Relaxed structures from a DFT study of interstitial B in YAl3N4 (Cm)

They can include metastable forms and reference structures, such as a clean host or a free molecule. Learned potentials proposed many of the starting structures, and made any amorphous part.

A periodic cell (Al27BN36Y9, atomic moments summing to 0.5 μB), relaxed in r2SCAN:
73
Lattice="0 -9.8123 0 9.1326 0 5.0285 -8.6343 -4.9061 5.0669" pbc="T T T"
Y 0.022 -6.565 0.045
N 0.192 -8.262 1.307
N 0.187 -4.876 1.316
N 0.172 -1.645 1.315
Al 1.893 -8.23 2.071
Al 1.871 -4.91 2.088
Al 1.863 -1.646 2.102
Al -1.312 -8.255 2.393
Al -1.301 -4.853 2.412
Al -1.301 -1.637 2.441
Al 4.535 -3.309 2.508
Al 4.592 -0.009 2.533
N -1.299 -6.553 3.258
N -1.174 -9.831 3.449
N -1.171 -3.259 3.448
N 4.668 -8.181 3.524
N 4.659 -4.924 3.528
N 4.718 -1.666 3.473
N 1.299 -8.22 3.893
N 1.249 -4.96 3.938
N -4.508 -13.016 4.037
N -4.599 -9.82 3.993
N -4.598 -6.522 4.032
N 7.202 -6.531 4.015
N 1.303 -1.662 3.973
N 7.127 -9.757 4.06
Al 0.344 -6.624 4.185
Al -5.479 -11.438 4.53
Al 0.421 -9.831 4.469
Al 6.298 -4.899 4.521
Al 0.418 -3.292 4.469
Al 6.313 -1.635 4.498
Al -5.419 -8.207 4.614
Al 6.277 -8.149 4.563
Al -5.363 -4.826 4.658
Y -2.693 -9.929 5.038
Y 3.227 -11.435 5.074
Y 3.152 -8.104 5.133
Y -2.586 -6.593 5.123
Y 3.147 -4.928 5.139
Y -2.607 -3.284 5.109
N -0.337 -6.892 5.983
N 3.376 -9.787 6.404
N -2.714 -8.313 6.391
N 3.684 -6.508 6.431
N 3.399 -3.252 6.431
N -5.803 -11.46 6.548
N -2.557 -11.483 6.491
N 6.083 -8.215 6.542
N -2.58 -4.922 6.466
N 6.114 -4.828 6.519
N 6.048 -1.628 6.521
N 0.114 -9.844 6.57
N -5.814 -8.189 6.591
N -5.751 -4.925 6.603
N 0.123 -3.258 6.59
B 0.563 -6.333 6.837
Al 5.082 -9.803 7.146
Al -1.028 -8.36 7.126
Al -0.849 -11.448 7.215
Al 5.326 -6.519 7.19
Al 5.111 -3.248 7.171
Al -0.963 -4.742 7.323
Al 1.958 -13.057 7.583
Al -4.057 -11.46 7.584
Al 1.933 -9.789 7.555
Al 2.507 -6.453 7.821
N 2.036 -11.416 8.537
N 2.158 -8.174 8.568
N 2.253 -4.777 8.652
N -1.444 -8.183 8.986
Y 0.53 -8.175 10.029
Y 0.545 -4.953 9.997

A periodic cell (Al27BN36Y9, charge -3, atomic moments summing to 1.1 μB), relaxed in r2SCAN:
73
Lattice="0 -9.8123 0 9.1326 0 5.0285 -8.6343 -4.9061 5.0669" pbc="T T T"
N -0.01 -8.096 1.398
N 0.059 -4.878 1.394
N -0.03 -1.701 1.402
N 2.777 -3.292 1.53
Al 1.778 -4.909 2.12
Al 1.682 -8.036 2.2
Al 1.664 -1.732 2.156
Al -1.468 -11.469 2.524
Al -1.433 -8.16 2.537
Al -1.416 -4.891 2.525
Al 4.496 -6.568 2.578
N 4.77 -4.84 3.444
N -1.308 -9.826 3.489
N 4.941 -8.244 3.503
N -1.359 -6.521 3.53
N -1.377 -3.268 3.55
N 4.891 -1.628 3.461
N -4.711 -6.603 3.814
N -4.716 -3.225 3.796
N -4.658 -9.81 3.929
N 1.158 -11.483 4.015
N 1.086 -8.152 4.041
N 1.147 -4.888 3.991
Al -5.531 -4.921 4.315
Al -5.564 -11.445 4.398
Al -5.544 -8.184 4.421
Al 0.304 -9.821 4.506
Al 6.347 -4.899 4.482
Al 6.442 -1.634 4.539
Al 6.463 -8.194 4.566
Al 0.269 -6.53 4.563
Al 0.268 -3.271 4.562
Y 3.189 -8.201 4.823
Y 3.155 -4.969 4.948
Y 3.213 -1.602 4.886
Y -8.563 -11.414 5.081
Y -2.78 -9.838 5.109
Y -8.609 -8.178 5.065
Y -2.9 -6.426 5.15
Y -2.929 -13.181 5.203
Y -8.369 -4.9 5.194
N -4.573 -4.868 6.104
N 3.362 -3.235 6.222
N 3.316 -9.818 6.302
N 3.378 -6.628 6.271
N -5.938 -11.385 6.419
N -2.571 -8.145 6.377
B -5.987 -4.894 6.397
N -2.05 -4.919 6.425
N 0.185 -12.992 6.539
N -2.639 -11.473 6.468
N 0.034 -9.824 6.52
N 6.024 -8.199 6.524
N 0.213 -6.633 6.545
N 6.004 -4.907 6.482
N 5.994 -1.626 6.496
Al 5.024 -3.25 7.045
Al 5.007 -9.804 7.088
Al -0.859 -8.159 7.13
Al 5.046 -6.588 7.057
Al -0.896 -11.473 7.167
Al -0.477 -4.912 7.256
Al 1.842 -9.821 7.42
Al 1.938 -6.618 7.419
Al 1.924 -3.214 7.392
Al -4.003 -8.145 7.547
Al -3.457 -4.909 7.612
N 1.899 -4.909 8.241
N 1.981 -11.428 8.412
N 1.99 -8.225 8.456
N -1.376 -8.191 9.019
N -1.366 -11.424 9.061
N -1.257 -4.926 9.113

A periodic cell (Al27BN36Y9, charge +3), relaxed in HSE06:
73
Lattice="0 -9.8123 0 9.1326 0 5.0285 -8.6343 -4.9061 5.0669" pbc="T T T"
Y -0.035 -6.672 0.035
Y -0.034 -3.118 0.037
Y -1.639 -9.808 1.01
N 0.381 -8.511 1.191
N 0.175 -4.896 1.241
N 0.384 -1.28 1.192
Al 2.221 -8.15 2.025
Al 1.867 -4.895 2.034
Al 2.235 -1.639 2.032
Al -1.243 -4.898 2.411
Al -0.282 -8.146 2.908
Al -0.277 -1.65 2.907
N 4.535 -8.128 3.219
N 4.529 -1.665 3.216
N -0.979 -6.526 3.429
N 4.746 -4.898 3.365
N -0.975 -3.27 3.429
N -0.931 -9.805 3.468
N 6.85 -9.801 3.831
N -4.671 -9.8 3.86
N 1.309 -8.132 3.919
N -4.619 -6.548 3.92
N -4.617 -3.24 3.922
N 1.312 -1.662 3.921
N 1.43 -4.897 3.973
Al 6.119 -8.009 4.288
Al 6.119 -1.781 4.286
Al -5.543 -11.423 4.442
Al -5.545 -8.179 4.441
Al -5.481 -4.895 4.392
Al 6.345 -4.895 4.405
Al 0.522 -6.395 4.643
Al 0.525 -3.397 4.644
Al 0.606 -9.803 4.747
Y -2.662 -9.804 4.855
Y -2.643 -6.546 4.921
Y -2.64 -3.249 4.921
Y 3.257 -8.085 5.077
Y 3.331 -4.896 5.064
Y 3.258 -1.713 5.081
B -7.571 -4.899 5.633
N 5.656 -8.227 6.196
N -6.048 -4.894 6.245
N -2.447 -4.898 6.239
N 5.651 -1.566 6.193
N -2.549 -11.412 6.258
N 3.026 -9.804 6.273
N -2.549 -8.196 6.259
N -5.783 -11.384 6.444
N -5.782 -8.219 6.443
N 3.215 -6.468 6.477
N 6.02 -4.896 6.487
N 3.216 -3.329 6.482
N 0.067 -9.802 6.574
N 0.124 -6.511 6.58
N 0.122 -3.281 6.582
Al 4.722 -9.8 7.026
Al -0.892 -11.439 7.113
Al -0.891 -8.165 7.112
Al 4.996 -6.545 7.084
Al 4.998 -3.248 7.086
Al -0.816 -4.896 7.156
Al -4.035 -11.361 7.359
Al -4.035 -8.249 7.358
Al 1.752 -9.805 7.586
Al 1.8 -13.114 7.674
Al 1.801 -6.497 7.671
Al -3.512 -4.896 7.682
N 1.932 -11.433 8.552
N 1.93 -8.178 8.55
N 1.789 -4.899 8.948
N -1.447 -11.441 8.962
N -1.447 -8.16 8.961

A periodic cell (Al27BN36Y9, charge +2, net moment 1 μB), relaxed in HSE06:
73
Lattice="0 -9.8123 0 9.1326 0 5.0285 -8.6343 -4.9061 5.0669" pbc="T T T"
Y 0.082 -9.686 0.093
Y 0.083 -3.397 0.091
N 0.125 -1.636 1.292
N 0.15 -7.85 1.508
N 0.149 -5.234 1.504
Al 1.826 -1.634 2.084
Al 1.996 -8.137 2.159
B -0.072 -6.541 2.153
Al 1.997 -4.944 2.158
Al -1.491 -8.3 2.426
Al -1.491 -4.787 2.426
Al -1.342 -1.638 2.428
N -1.062 -6.543 3.281
N -1.192 -9.817 3.421
N 4.711 -8.211 3.394
N 4.709 -4.879 3.394
N -1.192 -3.271 3.421
N 4.746 -1.639 3.44
N 1.28 -1.633 3.942
N -4.629 -9.805 3.978
N 1.361 -8.174 4.006
N -4.555 -6.539 4.013
N 1.36 -4.902 4.005
N -4.63 -3.274 3.977
Al 6.325 -8.209 4.394
Al 6.324 -4.87 4.393
Al -5.505 -11.446 4.499
Al 0.433 -9.804 4.48
Al -5.5 -8.168 4.486
Al -5.501 -4.912 4.486
Al 0.431 -3.275 4.48
Al 6.379 -1.634 4.473
Al 0.562 -6.539 4.604
Y -2.705 -9.797 5.045
Y -2.559 -6.544 5.021
Y -2.706 -3.291 5.045
Y 3.218 -1.636 5.021
Y 3.297 -8.178 5.079
Y 3.296 -4.908 5.078
N -2.57 -11.45 6.327
N 3.352 -9.827 6.383
N -2.545 -8.147 6.386
N 3.34 -6.543 6.434
N -2.545 -4.941 6.385
N 3.351 -3.259 6.382
N 0.105 -9.812 6.505
N -5.862 -8.185 6.519
N 5.997 -8.188 6.491
N 0.107 -6.541 6.514
N -5.863 -4.895 6.52
N 5.996 -4.893 6.491
N 0.103 -3.27 6.504
N 6.029 -1.635 6.517
N -5.74 -11.447 6.558
Al -0.879 -11.446 7.043
Al 5.031 -9.851 7.142
Al 5.03 -3.231 7.141
Al -0.839 -8.183 7.168
Al 5.035 -6.54 7.157
Al -0.84 -4.9 7.167
Al -3.976 -11.451 7.515
Al 1.887 -9.804 7.494
Al -4.031 -8.149 7.494
Al 1.863 -6.545 7.545
Al -4.031 -4.941 7.494
Al 1.887 -3.287 7.493
N 2.053 -11.452 8.455
N 1.985 -8.179 8.527
N 1.981 -4.912 8.527
N -1.548 -11.444 8.9
N -1.342 -8.175 9.047
N -1.341 -4.904 9.045
Y 0.39 -11.449 9.777

A periodic cell (Al27BN36Y9, charge +1), relaxed in HSE06:
73
Lattice="0 -9.8123 0 9.1326 0 5.0285 -8.6343 -4.9061 5.0669" pbc="T T T"
N 0.099 -8.201 1.307
N 0.1 -1.603 1.306
N 0.139 -4.902 1.359
Al 1.833 -4.901 2.116
Al 1.672 -8.02 2.229
Al 1.673 -1.782 2.229
N 2.705 -9.81 2.272
Al -1.37 -4.905 2.444
Al -1.355 -8.182 2.471
Al -1.354 -1.628 2.472
N -1.272 -6.531 3.443
N 4.724 -4.906 3.414
N -1.275 -3.278 3.444
N -1.252 -9.81 3.454
N 4.84 -8.121 3.506
N 4.842 -1.691 3.507
N -4.64 -6.564 3.82
N -4.643 -3.235 3.816
N -4.658 -9.805 3.935
N 1.163 -11.492 4.029
N 1.166 -8.121 4.029
Al -5.532 -4.9 3.968
N 1.25 -4.9 3.979
Al -5.54 -11.449 4.386
Al -5.54 -8.164 4.387
Al 6.34 -4.902 4.443
Al 0.329 -9.807 4.509
Al 0.322 -6.507 4.507
Al 0.321 -3.295 4.508
Al 6.384 -8.072 4.56
Al 6.385 -1.732 4.561
Y 3.189 -8.205 4.938
Y 3.188 -1.599 4.933
Y -2.788 -13.094 5.037
Y -2.783 -6.529 5.037
Y 3.211 -4.903 5.008
Y -8.586 -11.424 5.059
Y -2.747 -9.812 5.055
Y -8.586 -8.193 5.058
B -5.754 -4.9 6.062
N 3.35 -9.81 6.323
N 3.353 -6.582 6.298
N 3.353 -3.221 6.295
N -2.584 -11.462 6.375
N -2.584 -8.162 6.375
N -2.476 -4.905 6.36
N 6.007 -4.902 6.445
N 0.072 -9.808 6.505
N 6.054 -8.183 6.496
N 0.079 -6.558 6.494
N 0.081 -3.247 6.494
N 6.055 -1.622 6.498
N -5.853 -11.47 6.567
N -5.853 -8.145 6.568
Al 5.076 -6.577 7.027
Al 5.076 -3.226 7.025
Al -0.879 -11.44 7.127
Al 5.05 -9.808 7.087
Al -0.879 -8.178 7.127
Al -0.763 -4.902 7.074
Al 1.861 -9.811 7.439
Al 1.838 -6.591 7.377
Al 1.839 -3.218 7.375
Al -4.025 -11.453 7.524
Al -4.025 -8.171 7.524
Al -3.359 -4.905 7.924
N 1.891 -4.904 8.263
N 1.979 -11.443 8.43
N 1.98 -8.179 8.429
N -1.366 -11.412 9.015
N -1.365 -8.203 9.015
N -1.514 -4.901 8.963
Y 0.498 -4.902 10.006

A periodic cell (Al27BN36Y9, net moment 1 μB), relaxed in HSE06:
73
Lattice="0 -9.8123 0 9.1326 0 5.0285 -8.6343 -4.9061 5.0669" pbc="T T T"
N 0.175 -8.162 1.306
N 0.176 -4.867 1.307
N 0.354 -1.608 1.386
Al 1.881 -8.151 2.068
Al 1.882 -4.874 2.068
Al 2.023 -1.607 2.115
N -3.167 -11.42 2.326
Al -1.255 -8.156 2.471
Al -1.256 -4.876 2.47
Al -0.982 -1.61 2.634
N 4.699 -1.608 3.15
N 4.733 -8.148 3.38
N -1.151 -6.516 3.43
N 4.735 -4.883 3.381
N -1.028 -9.756 3.485
N -1.026 -3.276 3.484
N 1.381 -8.127 3.948
N 1.381 -4.896 3.948
N -4.644 -6.511 3.992
N 1.445 -1.605 4
Al 6.385 -1.604 3.969
N -4.706 -13.108 4.065
N -4.706 -9.727 4.064
Al 6.353 -8.156 4.349
Al 6.355 -4.865 4.349
Al -5.539 -11.418 4.525
Al 0.546 -9.771 4.514
Al -5.569 -8.121 4.539
Al 0.466 -6.512 4.454
Al -5.569 -4.903 4.54
Al 0.548 -3.253 4.513
Y -2.668 -9.824 4.937
Y -2.667 -3.202 4.934
Y 3.287 -8.144 5.034
Y -2.677 -6.514 5.015
Y 3.287 -4.881 5.034
Y 3.441 -1.608 5.003
Y 9.066 -9.838 5.053
Y 9.07 -3.192 5.052
B 6.346 -1.604 6.049
N -2.53 -11.421 6.34
N -2.508 -8.206 6.281
N -2.509 -4.821 6.279
N 3.367 -9.792 6.383
N 3.383 -6.513 6.394
N 3.368 -3.234 6.384
N -5.805 -11.419 6.521
N 0.182 -9.805 6.484
N -5.779 -8.176 6.518
N 0.14 -6.513 6.453
N -5.779 -4.85 6.518
N 0.181 -3.221 6.485
N 6.046 -8.176 6.553
N 6.046 -4.849 6.556
Al -0.789 -8.2 7.019
Al -0.789 -4.824 7.018
Al -0.82 -11.418 7.089
Al 5.079 -6.512 7.158
Al 4.949 -9.662 7.287
Al 4.95 -3.363 7.288
Al -4.017 -8.205 7.376
Al -4.017 -4.824 7.374
Al -4.019 -11.422 7.452
Al 1.892 -9.791 7.512
Al 1.881 -6.515 7.501
Al 1.892 -3.241 7.512
N 2.013 -11.422 8.492
N 1.957 -8.142 8.509
N 1.956 -4.888 8.509
N -1.381 -8.197 8.824
N -1.383 -4.822 8.823
N -1.403 -11.416 8.97
Y 0.512 -11.419 10.079

A periodic cell (Al27BN36Y9, charge -1), relaxed in HSE06:
73
Lattice="0 -9.8123 0 9.1326 0 5.0285 -8.6343 -4.9061 5.0669" pbc="T T T"
Y -0.089 -3.154 0.072
Y -0.094 -0.061 0.072
N 0.176 -8.157 1.301
N 0.177 -4.873 1.299
N 0.516 -1.607 1.402
Al 1.884 -8.152 2.064
Al 1.885 -4.874 2.063
Al 2.139 -1.607 2.16
N -3.333 -11.421 2.335
Al -1.257 -8.162 2.468
Al -1.256 -4.87 2.466
Al -0.982 -1.608 2.498
N 4.68 -1.607 3.097
N -1.001 -9.783 3.448
N 4.744 -8.139 3.381
N -1.162 -6.515 3.434
N 4.744 -4.889 3.384
N -1.001 -3.249 3.444
N 1.375 -8.126 3.944
N 1.374 -4.898 3.944
N -4.668 -6.512 4.001
N 1.536 -1.606 4.042
Al 6.349 -1.603 4.013
N -4.725 -13.12 4.082
N -4.728 -9.717 4.08
Al 6.356 -8.162 4.352
Al 6.355 -4.859 4.358
Al -5.539 -11.419 4.52
Al 0.568 -9.8 4.496
Al 0.458 -6.513 4.455
Al 0.569 -3.224 4.493
Al -5.592 -8.123 4.558
Al -5.592 -4.901 4.558
Y -2.66 -9.84 4.884
Y -2.656 -3.185 4.883
Y 3.282 -8.139 5.025
Y -2.697 -6.514 5.021
Y 3.28 -4.892 5.027
Y 3.545 -1.607 5.059
B 6.45 -1.6 6.1
N -2.497 -4.799 6.249
N -2.539 -11.419 6.317
N -2.495 -8.228 6.252
N 3.33 -9.759 6.386
N 3.364 -6.515 6.401
N 3.33 -3.269 6.386
N -5.743 -14.632 6.527
N -5.808 -11.418 6.525
N 0.172 -9.809 6.48
N -5.741 -8.206 6.529
N 0.135 -6.512 6.452
N 0.17 -3.216 6.478
N 6.034 -8.179 6.572
N 6.035 -4.847 6.569
Al -0.795 -8.203 7.022
Al -0.795 -4.822 7.019
Al -0.833 -11.417 7.078
Al 5.062 -6.513 7.167
Al 4.916 -9.696 7.297
Al 4.917 -3.329 7.299
Al -4.016 -11.42 7.442
Al -3.991 -8.223 7.363
Al -3.993 -4.805 7.36
Al 1.869 -9.783 7.515
Al 1.866 -6.516 7.517
Al 1.868 -3.249 7.515
N 2.012 -11.422 8.486
N 1.924 -8.142 8.53
N 1.922 -4.889 8.53
N -1.394 -8.193 8.823
N -1.393 -4.826 8.818
N -1.407 -11.415 8.966
Y 0.511 -11.422 10.067

A periodic cell (Al27BN36Y9, charge -2, net moment 1 μB), relaxed in HSE06:
73
Lattice="0 -9.8123 0 9.1326 0 5.0285 -8.6343 -4.9061 5.0669" pbc="T T T"
Y -0.032 -6.539 0.04
Y -0.184 -9.926 0.136
Y -0.188 -3.152 0.13
N 0.133 -8.194 1.358
N 0.132 -4.883 1.357
N 0.658 -1.634 1.394
Al 1.851 -8.188 2.104
Al 1.851 -4.887 2.103
Al 2.235 -1.633 2.212
Al -1.304 -8.19 2.518
Al -1.306 -4.89 2.516
Al -0.756 -1.64 2.576
N 4.614 -1.637 3.192
N 4.705 -8.143 3.435
N 4.705 -4.941 3.433
N -1.041 -9.818 3.507
N -1.211 -6.541 3.491
N -1.04 -3.27 3.515
N -4.756 -9.763 4.05
N 1.322 -8.147 3.993
N -4.727 -6.536 4.039
N 1.325 -4.929 3.993
N -4.758 -13.122 4.053
N 1.432 -11.445 4.073
Al 6.317 -1.628 4.299
Al 6.303 -8.176 4.431
Al 6.304 -4.899 4.422
Al -5.586 -11.442 4.526
Al 0.406 -6.537 4.513
Al 0.519 -9.814 4.576
Al -5.639 -8.165 4.594
Al -5.639 -4.909 4.595
Al 0.521 -3.264 4.58
Y -2.714 -9.855 4.922
Y -2.716 -3.227 4.925
Y 3.23 -8.15 5.064
Y -2.763 -6.538 5.063
Y 3.233 -4.925 5.064
Y 3.477 -1.632 5.163
N 7.28 -1.647 6.089
N -2.598 -11.447 6.345
N -2.54 -8.249 6.281
N -2.541 -4.831 6.289
N 3.203 -9.739 6.438
N 3.203 -3.337 6.438
B 5.864 -1.628 6.362
N -5.857 -11.444 6.55
N 0.092 -9.828 6.544
N 0.085 -6.537 6.514
N 3.3 -6.538 6.455
N 0.094 -3.247 6.548
N -5.711 -14.62 6.577
N -5.708 -8.27 6.573
N 5.993 -8.144 6.593
N 5.991 -4.928 6.597
Al -0.9 -11.444 7.135
Al -0.867 -8.213 7.092
Al -0.866 -4.862 7.096
Al 4.886 -9.707 7.223
Al 5.009 -6.536 7.203
Al 4.885 -3.362 7.228
Al -4.068 -11.448 7.48
Al -3.983 -8.25 7.454
Al -3.986 -4.833 7.457
Al 1.783 -13.102 7.58
Al 1.782 -9.79 7.58
Al 1.816 -6.54 7.585
N 1.942 -11.446 8.535
N 1.86 -8.166 8.598
N 1.859 -4.914 8.6
N -1.493 -8.23 8.867
N -1.488 -4.842 8.874
N -1.442 -11.442 9.014

A periodic cell (Al27BN36Y9, charge -3), relaxed in HSE06:
73
Lattice="0 -9.8123 0 9.1326 0 5.0285 -8.6343 -4.9061 5.0669" pbc="T T T"
N -0.058 -8.083 1.386
N 0.078 -4.907 1.392
N -0.054 -1.734 1.385
Al 1.68 -8.084 2.109
Al 1.792 -4.905 2.136
Al 1.682 -1.726 2.109
Al -1.458 -8.149 2.524
Al -1.408 -4.908 2.522
Al -1.456 -1.667 2.522
N -1.295 -9.815 3.475
N 4.884 -8.182 3.485
N -1.373 -6.524 3.542
N 4.706 -4.909 3.466
N -1.373 -3.291 3.541
N 4.883 -1.637 3.483
N -4.712 -6.601 3.804
N -4.705 -3.205 3.806
N -4.672 -9.809 3.941
N 1.143 -11.495 4.002
N 1.141 -8.126 4.002
N 1.182 -4.903 4.005
N 7.375 -9.813 4.066
Al -5.554 -11.456 4.439
Al -5.555 -8.166 4.438
Al -5.525 -4.902 4.357
Al 0.324 -9.811 4.471
Al 6.447 -8.192 4.549
Al 6.322 -4.905 4.482
Al 6.447 -1.62 4.549
Al 0.266 -6.536 4.556
Al 0.267 -3.273 4.555
Y 3.182 -8.221 4.862
Y 3.184 -1.596 4.863
Y 3.146 -4.906 5.028
Y -8.617 -11.43 5.068
Y -2.769 -9.816 5.07
Y -8.617 -8.198 5.066
Y -2.915 -6.421 5.185
Y -8.313 -4.907 5.223
Y -2.91 -3.394 5.188
N -4.53 -4.905 6.07
N 3.369 -6.621 6.239
N 3.368 -3.193 6.244
N 3.306 -9.815 6.287
N -2.587 -11.461 6.398
N -2.587 -8.168 6.394
B -6.014 -4.903 6.384
N 0.205 -12.979 6.541
N 0.056 -9.812 6.512
N 5.99 -8.197 6.516
N 0.208 -6.645 6.539
N -2.042 -4.909 6.453
N 5.993 -4.905 6.478
N 5.991 -1.613 6.516
N -5.849 -11.388 6.596
N -5.848 -8.234 6.594
Al -0.867 -11.46 7.136
Al 4.997 -9.812 7.093
Al -0.866 -8.164 7.133
Al 5.037 -6.584 7.061
Al 5.038 -3.227 7.062
Al -0.465 -4.907 7.278
Al 1.847 -9.816 7.435
Al 1.932 -6.618 7.422
Al 1.929 -3.201 7.423
Al -4.028 -11.464 7.553
Al -4.027 -8.167 7.55
Al -3.505 -4.909 7.586
N 1.873 -4.911 8.215
N 1.987 -11.413 8.458
N 1.987 -8.22 8.457
N -1.394 -11.418 9.028
N -1.395 -8.204 9.025

A periodic cell (Al27BN36Y9, charge +2, net moment 1 μB), relaxed in HSE06:
73
Lattice="0 -9.8123 0 9.1326 0 5.0285 -8.6343 -4.9061 5.0669" pbc="T T T"
Y -0.046 -3.118 0.07
Y -1.567 -9.749 0.976
N 0.509 -8.513 1.248
N 0.172 -4.936 1.223
N 0.477 -1.277 1.196
Al 2.288 -8.153 2.04
Al 1.867 -4.917 2.02
Al 2.279 -1.641 2.042
Al -1.234 -4.91 2.406
Al -0.223 -8.145 2.925
Al -0.276 -1.622 2.882
N 4.555 -8.119 3.223
N 4.49 -1.665 3.193
N -0.962 -6.532 3.432
N 4.737 -4.881 3.36
N -0.967 -3.263 3.399
N -0.903 -9.783 3.484
N 6.812 -0.032 3.79
N -4.693 -9.809 3.851
N -4.623 -6.558 3.917
N -4.621 -3.236 3.911
N 1.305 -1.662 3.933
N 1.338 -8.118 3.964
N 1.424 -4.893 3.967
Al 6.182 -8.019 4.333
Al 6.093 -1.765 4.292
Al -5.559 -8.186 4.439
Al -5.465 -4.896 4.392
Al 6.334 -4.876 4.393
Al -5.562 -11.427 4.453
Al 0.523 -3.384 4.63
Al 0.538 -6.399 4.659
Y -2.667 -9.787 4.827
Al 0.631 -9.797 4.773
Y -2.64 -6.548 4.908
Y -2.638 -3.238 4.893
Y 3.299 -8.091 5.1
Y 9.025 -6.748 5.071
Y 3.322 -4.904 5.058
Y 3.254 -1.718 5.089
B -7.502 -4.897 5.672
N -2.551 -11.398 6.221
N 5.556 -8.237 6.209
N -2.463 -4.89 6.208
N 5.565 -1.575 6.164
N 2.973 -9.816 6.277
N -2.555 -8.193 6.253
N -5.954 -4.901 6.254
N -5.784 -8.236 6.433
N -5.746 -11.381 6.452
N 3.183 -6.457 6.482
N 6.008 -4.903 6.488
N 3.189 -3.346 6.479
N 0.053 -9.793 6.588
N 0.11 -6.504 6.588
N 0.105 -3.279 6.578
Al 4.703 -9.815 7.009
Al -0.907 -11.42 7.1
Al -0.903 -8.161 7.124
Al 4.971 -6.56 7.082
Al -0.844 -4.897 7.146
Al 4.977 -3.244 7.074
Al -4.045 -8.249 7.348
Al -4.003 -11.357 7.368
Al 1.725 -9.813 7.609
Al 1.786 -13.117 7.68
Al 1.784 -6.492 7.686
Al -3.519 -4.89 7.67
N 1.903 -11.446 8.576
N 1.906 -8.175 8.567
N -1.485 -11.392 8.914
N -1.457 -8.141 8.971
N 1.805 -4.892 8.959

A periodic cell (Al27BN36Y9, charge -1), relaxed in HSE06:
73
Lattice="0 -9.8123 0 9.1326 0 5.0285 -8.6343 -4.9061 5.0669" pbc="T T T"
N 0.182 -8.159 1.308
N 0.183 -4.87 1.308
N 0.311 -1.607 1.401
Al 1.889 -8.152 2.069
Al 1.89 -4.873 2.069
Al 1.995 -1.607 2.126
N -3.124 -11.422 2.457
Al -1.247 -8.153 2.478
Al -1.246 -4.879 2.478
Al -1.077 -1.61 2.616
N 4.73 -1.608 3.134
N 4.737 -8.15 3.373
N -1.126 -6.516 3.438
N 4.737 -4.879 3.373
N -1.006 -9.75 3.488
N -1.005 -3.283 3.487
N 1.4 -8.13 3.951
N -4.652 -6.511 4
N 1.402 -4.894 3.952
N 1.488 -1.606 4.011
Al 6.388 -1.606 4.031
N -4.736 -13.114 4.057
N -4.735 -9.722 4.056
Al 6.354 -8.174 4.347
Al 6.354 -4.847 4.345
Al -5.548 -11.418 4.518
Al 0.564 -9.786 4.51
Al -5.578 -8.121 4.538
Al 0.487 -6.512 4.456
Al -5.58 -4.903 4.539
Al 0.565 -3.239 4.509
Y -2.686 -9.835 4.893
Y -2.685 -3.192 4.891
Y 3.306 -8.152 5.043
Y -2.674 -6.514 5.003
Y 3.307 -4.875 5.044
Y 3.515 -1.606 5.024
Y 9.043 -9.837 5.057
Y 9.048 -3.189 5.057
B 6.212 -1.6 6.061
N -2.511 -8.221 6.249
N -2.513 -4.807 6.248
N -2.533 -11.421 6.318
N 3.36 -9.79 6.406
N 0.141 -6.513 6.437
N 3.378 -6.513 6.399
N 3.36 -3.235 6.406
N -5.8 -11.419 6.524
N 0.187 -9.809 6.478
N -5.786 -8.169 6.522
N -5.787 -4.857 6.523
N 0.187 -3.216 6.478
N 6.056 -8.15 6.579
N 6.057 -4.872 6.581
Al -0.793 -8.205 6.998
Al -0.793 -4.82 6.997
Al -0.825 -11.418 7.075
Al 5.079 -6.512 7.168
Al 4.993 -9.707 7.257
Al 4.992 -3.319 7.259
Al -4.011 -11.421 7.447
Al -4.006 -8.197 7.366
Al -4.007 -4.832 7.365
Al 1.89 -9.789 7.522
Al 1.871 -6.516 7.502
Al 1.89 -3.243 7.523
N 1.992 -11.422 8.504
N 1.941 -8.134 8.518
N 1.94 -4.898 8.519
N -1.365 -8.203 8.79
N -1.367 -4.818 8.788
N -1.417 -11.415 8.959
Y 0.491 -11.421 10.08

A periodic cell (Al27BN36Y9, charge +3), relaxed in DD-RSH-CAM:
73
Lattice="0 -9.8123 0 9.1326 0 5.0285 -8.6343 -4.9061 5.0669" pbc="T T T"
Y -0.033 -6.669 0.031
Y -0.031 -3.122 0.032
Y -1.648 -9.807 1.018
N 0.378 -8.509 1.189
N 0.181 -4.896 1.242
N 0.38 -1.283 1.191
Al 2.21 -8.154 2.013
Al 1.868 -4.896 2.035
Al 2.22 -1.638 2.019
Al -1.23 -4.897 2.414
Al -0.275 -8.148 2.911
Al -0.272 -1.646 2.911
N 4.552 -8.128 3.226
N 4.548 -1.664 3.223
N -0.975 -6.527 3.433
N 4.745 -4.897 3.361
N -0.974 -3.267 3.433
N -0.927 -9.804 3.474
N 6.857 -9.802 3.834
N -4.673 -9.801 3.859
N 1.31 -8.134 3.918
N -4.622 -6.547 3.922
N -4.621 -3.243 3.922
N 1.311 -1.66 3.92
N 1.428 -4.897 3.976
Al 6.124 -8.009 4.295
Al 6.123 -1.783 4.293
Al -5.546 -11.425 4.438
Al -5.546 -8.179 4.437
Al -5.492 -4.896 4.392
Al 6.342 -4.895 4.399
Al 0.521 -6.397 4.639
Al 0.522 -3.397 4.64
Al 0.603 -9.803 4.747
Y -2.664 -9.804 4.859
Y -2.646 -6.544 4.924
Y -2.645 -3.251 4.924
Y 3.261 -8.088 5.074
Y 3.329 -4.897 5.062
Y 3.262 -1.709 5.077
B -7.574 -4.899 5.636
N 5.65 -8.226 6.199
N -6.061 -4.896 6.24
N -2.44 -4.899 6.242
N 5.647 -1.567 6.197
N -2.549 -11.413 6.257
N 3.023 -9.804 6.271
N -2.548 -8.195 6.256
N -5.782 -11.39 6.447
N -5.781 -8.215 6.446
N 3.214 -6.469 6.471
N 6.015 -4.896 6.489
N 3.213 -3.328 6.475
N 0.065 -9.803 6.573
N 0.125 -6.513 6.578
N 0.122 -3.28 6.579
Al 4.712 -9.801 7.024
Al -0.896 -11.438 7.114
Al -0.895 -8.167 7.113
Al 4.988 -6.542 7.087
Al 4.987 -3.252 7.088
Al -0.811 -4.897 7.152
Al -4.03 -11.366 7.362
Al -4.03 -8.242 7.361
Al 1.752 -9.803 7.582
Al 1.801 -13.106 7.668
Al 1.803 -6.501 7.665
Al -3.482 -4.895 7.7
N 1.933 -11.429 8.551
N 1.931 -8.177 8.55
N 1.788 -4.898 8.943
N -1.447 -11.44 8.963
N -1.446 -8.162 8.962
